Relaxed crystal structures

TiVC2 (R-3m), relaxed in r2SCAN:
{"group": "R-3m", "cell": {"a": 2.995, "c": 29.3}, "sites": [["Ti", "6c", 0, 0, 0.1235], ["V", "6c", 0, 0, 0.3729], ["C", "3a", 0, 0, 0], ["C", "3b", 0, 0, 0.5], ["C", "6c", 0, 0, 0.253]]}

TiV2B4C (R-3m), relaxed in r2SCAN:
{"group": "R-3m", "cell": {"a": 2.989, "c": 25.917}, "sites": [["Ti", "3a", 0, 0, 0], ["C", "3b", 0, 0, 0.5], ["V", "6c", 0, 0, 0.1231], ["B", "6c", 0, 0, 0.3948], ["B", "6c", 0, 0, 0.2712]]}

Li3RhB2C2 (R-3m), relaxed in r2SCAN:
{"group": "R-3m", "cell": {"a": 2.718, "c": 33.859}, "sites": [["Li", "3a", 0, 0, 0], ["Rh", "3b", 0, 0, 0.5], ["Li", "6c", 0, 0, 0.1026], ["B", "6c", 0, 0, 0.3852], ["C", "6c", 0, 0, 0.2816]]}

Li3IrB2C2 (R-3m), relaxed in r2SCAN:
{"group": "R-3m", "cell": {"a": 2.712, "c": 33.958}, "sites": [["Li", "3a", 0, 0, 0], ["Ir", "3b", 0, 0, 0.5], ["Li", "6c", 0, 0, 0.1023], ["B", "6c", 0, 0, 0.385], ["C", "6c", 0, 0, 0.2818]]}

ScV2B4C (R-3m), relaxed in r2SCAN:
{"group": "R-3m", "cell": {"a": 3.015, "c": 26.913}, "sites": [["Sc", "3a", 0, 0, 0], ["C", "3b", 0, 0, 0.5], ["V", "6c", 0, 0, 0.1253], ["B", "6c", 0, 0, 0.3988], ["B", "6c", 0, 0, 0.2668]]}

TiNb2B4C (R-3m), relaxed in r2SCAN:
{"group": "R-3m", "cell": {"a": 3.067, "c": 27.849}, "sites": [["Ti", "3a", 0, 0, 0], ["C", "3b", 0, 0, 0.5], ["Nb", "6c", 0, 0, 0.1175], ["B", "6c", 0, 0, 0.3897], ["B", "6c", 0, 0, 0.2761]]}

Li2BC (R-3m), relaxed in r2SCAN:
{"group": "R-3m", "cell": {"a": 2.758, "c": 36.486}, "sites": [["Li", "3a", 0, 0, 0], ["Li", "3b", 0, 0, 0.5], ["Li", "6c", 0, 0, 0.093], ["B", "6c", 0, 0, 0.3813], ["C", "6c", 0, 0, 0.2853]]}

ScNb2B4C (R-3m), relaxed in PBEsol:
{"group": "R-3m", "cell": {"a": 3.081, "c": 28.532}, "sites": [["Sc", "3a", 0, 0, 0], ["C", "3b", 0, 0, 0.5], ["Nb", "6c", 0, 0, 0.1203], ["B", "6c", 0, 0, 0.3935], ["B", "6c", 0, 0, 0.2717]]}

ScTa2B4C (R-3m), relaxed in PBEsol:
{"group": "R-3m", "cell": {"a": 3.074, "c": 28.501}, "sites": [["Sc", "3a", 0, 0, 0], ["C", "3b", 0, 0, 0.5], ["Ta", "6c", 0, 0, 0.1201], ["B", "6c", 0, 0, 0.3936], ["B", "6c", 0, 0, 0.2713]]}

ScNb2B4C (R-3m), relaxed in r2SCAN:
{"group": "R-3m", "cell": {"a": 3.093, "c": 28.87}, "sites": [["Sc", "3a", 0, 0, 0], ["C", "3b", 0, 0, 0.5], ["Nb", "6c", 0, 0, 0.1202], ["B", "6c", 0, 0, 0.3935], ["B", "6c", 0, 0, 0.2715]]}
